Rb2Ag2HfO4 (C222)

Rb2Ag2HfO4 was built from Rb2Ag2HfS4 (C222; itself a constructed crystal) by replacing S by O.

VASP relaxed the cell in r2SCAN, with PBE PAW potentials (O, Rb_sv, Ag, Hf_pv), a 520 eV cutoff, Gaussian smearing of 0.02 eV. That geometry also served for G0W0@HSE06 (VASP).

Computing times, on virtual CPUs of a shared Intel Xeon server
Method | k-points | One run
r2SCAN (VASP) | 4×4×4 | 4 min on 1 CPU
revTPSS (VASP) | 4×4×4 | 4.5 min on 1 CPU
rMS-RPBEl (VASP) | 4×4×4 | 3 min on 2 CPUs
HSE06 (VASP) | 3×3×3 | 5.1 min on 12 CPUs
G0W0@HSE06 (VASP) | 2×2×2 | 15 min on 16 CPUs
evGW0@PBEsol (VASP) | 2×2×2 | 16 min on 16 CPUs
One run is the wall time to compute the 9-atom cell from scratch, at fixed geometry with those k-points, plus any analysis of its bands, orbitals and charges, which differs between methods. Semilocal runs correct the energies, forces and stresses of HSE06 (VASP) for a coarse k-mesh, and a single run's time leaves them out.

A machine-learned potential finds that this structure, once disturbed, distorts and gains at least 140 meV per atom. The G0W0@HSE06 gap is rough, as its basis and k-mesh aren't fully converged.

The crystal is orthorhombic (C222). Its primitive cell in JSON:
{"lattice_angstrom": [[2.8233, -5.9918, 0.0], [2.8233, 5.9918, 0.0], [0.0, 0.0, 5.6205]], "species": ["O", "O", "O", "O", "Rb", "Rb", "Ag", "Ag", "Hf"], "fractional": [[0.7953, 0.5955, 0.8036], [0.2047, 0.4045, 0.8036], [0.5955, 0.7953, 0.1964], [0.4045, 0.2047, 0.1964], [0.0, 0.5, 0.2617], [0.5, 0.0, 0.7383], [0.0, 0.0, 0.0], [0.5, 0.5, 0.5], [0.5, 0.5, 0.0]]}

At 0 K, r2SCAN finds a vibration that is very soft or unstable.

Band gap (eV): r2SCAN gives 1.02, G0W0@HSE06 gives 2.63
Formation energy (eV/atom): r2SCAN gives −1.627
Volume per atom (Å³): r2SCAN gives 21.13
Harmonic-mean electron mass (m_e): r2SCAN gives 0.442

In r2SCAN the gap is indirect; the valence edge is mainly O p and Ag d; the conduction edge is mainly Ag s and O p. The self-consistent evGW0@PBEsol in the program VASP gives a band gap of 2.37 eV. rMS-RPBEl in the program VASP disagrees on the volume per atom, giving 23.05 Å³.